Relaxed structures: F-43m ZnS(100) on I-4 ZnAl2Se4(100)

4 cells of ZnS(100) on 1 of ZnAl2Se4(100), with [010] along [010]; the film is strained by +3.2% and +1.0% in the plane and −2.6% along its normal. The learned potential PET-MAD placed the film on the substrate, for up to three pairs of terminations. DFT then relaxed up to 6 Å on each side of the interface, with the rest of the substrate held and the rest of the film rigid, and the same atoms of each slab alone.

The interface (14 Al, 28 S, 28 Se and 35 Zn atoms), relaxed in r2SCAN+rVV10:
105
Lattice="5.5429 0 0 0 10.8518 0 0 0 51.2" pbc="T T F"
Se 1.463 1.282 6.545
Se 4.113 4.137 6.657
Al 2.74 2.65 7.888
Zn 0.349 0.457 8.377
Al 5.171 4.981 8.478
Se 4.135 6.881 9.434
Se 1.454 9.416 9.487
Se 4.095 1.47 9.584
Se 1.417 3.954 9.551
Zn 2.758 5.45 10.934
Al 0.011 8.152 10.916
Al 2.786 10.835 10.902
Se 1.373 1.414 12.232
Se 4.231 3.991 12.284
Se 4.083 9.417 12.319
Se 1.403 6.86 12.376
Zn 0 0 13.687
Al 2.771 2.713 13.687
Al 0 5.426 13.687
Se 4.14 6.86 14.999
Se 4.175 1.435 15.147
Se 1.312 3.991 15.091
Se 1.46 9.417 15.056
Al 2.771 0 16.459
Zn 2.771 5.426 16.459
Al 0 8.139 16.459
Se 1.368 1.435 17.771
Se 4.231 3.991 17.827
Se 1.403 6.86 17.918
Se 4.083 9.417 17.862
Zn 0 0 19.23
Al 2.771 2.713 19.23
Al 0 5.426 19.23
Se 4.133 6.865 20.53
Se 1.306 3.989 20.633
Se 1.461 9.412 20.583
Se 4.184 1.434 20.685
Zn 2.735 5.456 21.981
Al 5.537 8.145 21.994
Al 2.79 10.833 21.987
Se 1.361 1.416 23.278
Se 4.234 4.027 23.323
Se 4.081 9.403 23.407
Se 1.395 6.877 23.468
Al 2.802 2.691 24.668
Al 5.43 5.532 24.754
Zn 0.134 10.715 24.765
Se 4.13 1.318 26.099
Se 1.391 4.091 26.076
S 4.185 6.808 26.067
S 1.425 9.404 26.064
Zn 0.031 8.166 27.366
Zn 2.902 5.549 27.481
Zn 2.623 10.705 27.461
Zn 5.513 2.688 27.566
S 1.4 6.788 28.75
S 4.15 9.47 28.745
S 1.381 1.342 28.794
S 4.152 4.082 28.801
Zn 2.766 2.702 30.099
Zn 0.031 5.447 30.081
Zn 2.778 8.135 30.073
Zn 5.513 10.816 30.071
S 4.157 1.346 31.387
S 1.384 4.065 31.39
S 4.161 6.776 31.386
S 1.384 9.487 31.383
Zn 0 2.706 32.693
Zn 2.771 5.419 32.693
Zn 0 8.132 32.693
Zn 2.771 10.844 32.693
S 1.386 1.349 34.001
S 4.157 4.062 34.001
S 1.386 6.775 34.001
S 4.157 9.488 34.001
Zn 2.771 2.706 35.309
Zn 0 5.419 35.309
Zn 2.771 8.132 35.309
Zn 0 10.844 35.309
S 4.157 1.349 36.617
S 1.386 4.062 36.617
S 4.157 6.775 36.617
S 1.386 9.488 36.617
Zn 0 2.706 37.925
Zn 2.771 5.419 37.925
Zn 0 8.132 37.925
Zn 2.771 10.844 37.925
S 1.386 1.35 39.215
S 4.157 4.061 39.246
S 1.386 6.776 39.215
S 4.157 9.487 39.246
Zn 0.018 0.012 40.536
Zn 2.748 2.689 40.538
Zn 0.018 5.438 40.536
Zn 2.748 8.115 40.538
S 4.159 1.352 41.849
S 4.159 6.778 41.849
S 1.383 4.066 41.866
S 1.383 9.491 41.866
Zn 5.21 3.044 43.076
Zn 3.104 5.093 43.073
Zn 5.21 8.47 43.076
Zn 3.104 10.519 43.073
S 4.148 4.061 44.668
S 4.148 9.487 44.668

The strained slab of F-43m ZnS(100) alone (28 S and 28 Zn atoms), relaxed in r2SCAN+rVV10:
56
Lattice="5.5429 0 0 0 10.8518 0 0 0 32" pbc="T T F"
S 4.154 1.353 6.626
S 4.153 6.779 6.626
Zn 3.113 0.333 8.231
Zn 5.201 2.366 8.232
Zn 3.112 5.758 8.231
Zn 5.2 7.792 8.232
S 1.385 1.349 9.445
S 1.384 6.774 9.445
S 4.156 4.062 9.464
S 4.155 9.488 9.464
Zn 2.748 2.723 10.775
Zn 0.021 5.4 10.775
Zn 2.747 8.149 10.774
Zn 0.021 10.826 10.774
S 4.155 1.347 12.066
S 1.383 4.06 12.092
S 4.154 6.774 12.066
S 1.383 9.486 12.092
Zn 5.541 2.704 13.383
Zn 2.769 5.417 13.383
Zn 5.541 8.13 13.383
Zn 2.769 10.842 13.383
S 1.383 1.347 14.691
S 4.155 4.06 14.691
S 1.383 6.773 14.691
S 4.155 9.486 14.691
Zn 2.769 2.704 15.999
Zn 5.541 5.417 15.999
Zn 2.769 8.13 15.999
Zn 5.541 10.842 15.999
S 4.155 1.347 17.307
S 1.383 4.06 17.307
S 4.155 6.773 17.307
S 1.383 9.486 17.307
Zn 5.541 2.704 18.615
Zn 2.769 5.417 18.615
Zn 5.541 8.13 18.615
Zn 2.769 10.842 18.615
S 1.383 1.348 19.905
S 4.154 4.059 19.936
S 1.383 6.774 19.905
S 4.154 9.485 19.936
Zn 0.016 0.01 21.226
Zn 2.745 2.687 21.228
Zn 0.016 5.436 21.226
Zn 2.745 8.113 21.228
S 4.156 1.35 22.539
S 4.156 6.776 22.539
S 1.381 4.064 22.556
S 1.381 9.489 22.556
Zn 5.207 3.042 23.767
Zn 3.102 5.091 23.763
Zn 5.207 8.468 23.767
Zn 3.102 10.517 23.763
S 4.146 4.059 25.358
S 4.146 9.485 25.358

The interface (14 Al, 28 S, 28 Se and 35 Zn atoms), relaxed in r2SCAN+rVV10:
105
Lattice="5.5429 0 0 0 10.8518 0 0 0 51.2" pbc="T T F"
Se 1.463 1.282 6.538
Se 4.113 4.137 6.649
Al 2.74 2.65 7.88
Zn 0.349 0.457 8.37
Al 5.171 4.981 8.47
Se 4.135 6.881 9.426
Se 1.417 3.954 9.544
Se 1.454 9.416 9.48
Se 4.095 1.47 9.576
Zn 2.758 5.45 10.927
Al 0.011 8.152 10.908
Al 2.786 10.835 10.895
Se 1.373 1.414 12.225
Se 4.231 3.991 12.277
Se 4.083 9.417 12.312
Se 1.403 6.86 12.368
Zn 0 0 13.68
Al 2.771 2.713 13.68
Al 0 5.426 13.68
Se 4.14 6.86 14.992
Se 1.46 9.417 15.048
Se 4.175 1.435 15.14
Se 1.312 3.991 15.083
Al 2.771 0 16.451
Zn 2.771 5.426 16.451
Al 0 8.139 16.451
Se 1.368 1.435 17.763
Se 4.231 3.991 17.82
Se 1.403 6.86 17.911
Se 4.083 9.417 17.855
Zn 0 0 19.223
Al 2.771 2.713 19.223
Al 0 5.426 19.223
Se 4.14 6.89 20.506
Se 1.312 4.008 20.632
Se 1.447 9.397 20.573
Se 4.173 1.412 20.68
Zn 2.769 5.497 21.957
Al 5.529 8.146 21.993
Al 2.759 10.815 21.984
Se 1.447 1.437 23.302
Se 4.11 3.996 23.326
Se 4.056 9.376 23.424
Se 1.403 6.907 23.495
Al 0.324 5.028 24.442
Zn 5.224 0.355 24.501
Al 2.785 2.672 24.955
Se 1.338 4.037 26.213
Se 4.228 1.438 26.278
Zn 2.92 0.156 28.165
Zn 2.686 5.435 28.409
S 1.285 1.472 28.712
S 4.254 4.014 28.719
S 1.231 6.98 28.661
S 4.261 9.379 28.658
Zn 5.524 5.504 30.04
Zn 2.75 8.209 30.014
Zn 5.542 10.841 30.009
Zn 2.757 2.728 30.06
S 4.155 1.368 31.346
S 1.373 4.121 31.348
S 4.12 6.828 31.354
S 1.378 9.533 31.363
Zn 5.526 2.746 32.649
Zn 2.759 0.038 32.661
Zn 2.757 5.463 32.665
Zn 5.526 8.175 32.655
S 1.371 1.393 33.965
S 4.142 4.106 33.965
S 1.371 6.819 33.965
S 4.142 9.532 33.965
Zn 5.528 0.037 35.273
Zn 2.757 2.749 35.273
Zn 5.528 5.463 35.273
Zn 2.757 8.175 35.273
S 4.142 1.393 36.581
S 1.371 4.106 36.581
S 4.142 6.819 36.581
S 1.371 9.532 36.581
Zn 2.757 0.037 37.889
Zn 5.528 2.749 37.889
Zn 2.757 5.463 37.889
Zn 5.528 8.175 37.889
S 1.371 1.393 39.197
S 4.142 4.106 39.197
S 1.371 6.819 39.197
S 4.142 9.532 39.197
Zn 5.527 0.037 40.505
Zn 2.756 2.751 40.483
Zn 5.527 5.463 40.505
Zn 2.756 8.177 40.483
S 4.132 1.407 41.809
S 1.378 4.094 41.809
S 4.132 6.832 41.809
S 1.378 9.519 41.809
Zn 2.753 0.039 43.122
Zn 5.524 2.752 43.137
Zn 2.753 5.465 43.122
Zn 5.524 8.178 43.137
S 1.248 1.268 44.48
S 4.263 4.24 44.481
S 1.248 6.694 44.48
S 4.263 9.666 44.481
Zn 2.757 2.754 44.653
Zn 2.757 8.18 44.653

The strained slab of F-43m ZnS(100) alone (28 S and 28 Zn atoms), relaxed in r2SCAN+rVV10:
56
Lattice="5.5429 0 0 0 10.8518 0 0 0 30.24" pbc="T T F"
Zn 2.751 0.034 7.049
Zn 2.747 5.46 7.048
S 1.244 1.521 7.22
S 4.255 3.972 7.217
S 1.24 6.947 7.219
S 4.257 9.397 7.218
Zn 5.522 0.033 8.558
Zn 2.751 2.745 8.575
Zn 5.52 5.458 8.557
Zn 2.751 8.17 8.574
S 4.127 1.377 9.893
S 1.37 4.114 9.893
S 4.127 6.802 9.894
S 1.372 9.54 9.894
Zn 2.75 0.032 11.209
Zn 5.521 2.744 11.187
Zn 2.749 5.457 11.21
Zn 5.521 8.17 11.187
S 1.362 1.387 12.504
S 4.133 4.1 12.504
S 1.362 6.813 12.504
S 4.133 9.526 12.504
Zn 5.519 0.03 13.812
Zn 2.748 2.743 13.812
Zn 5.519 5.456 13.812
Zn 2.748 8.169 13.812
S 4.133 1.387 15.12
S 1.362 4.1 15.12
S 4.133 6.813 15.12
S 1.362 9.526 15.12
Zn 2.748 0.03 16.428
Zn 5.519 2.743 16.428
Zn 2.748 5.456 16.428
Zn 5.519 8.169 16.428
S 1.362 1.387 17.736
S 4.133 4.1 17.736
S 1.362 6.813 17.736
S 4.133 9.526 17.736
Zn 5.518 0.031 19.045
Zn 2.747 2.745 19.022
Zn 5.518 5.457 19.045
Zn 2.747 8.17 19.022
S 4.123 1.4 20.348
S 1.369 4.087 20.349
S 4.123 6.826 20.348
S 1.369 9.513 20.349
Zn 2.744 0.033 21.661
Zn 5.515 2.746 21.676
Zn 2.744 5.459 21.661
Zn 5.515 8.171 21.676
S 1.239 1.262 23.019
S 4.254 4.234 23.02
S 1.239 6.688 23.019
S 4.254 9.66 23.02
Zn 2.748 2.748 23.192
Zn 2.748 8.173 23.192
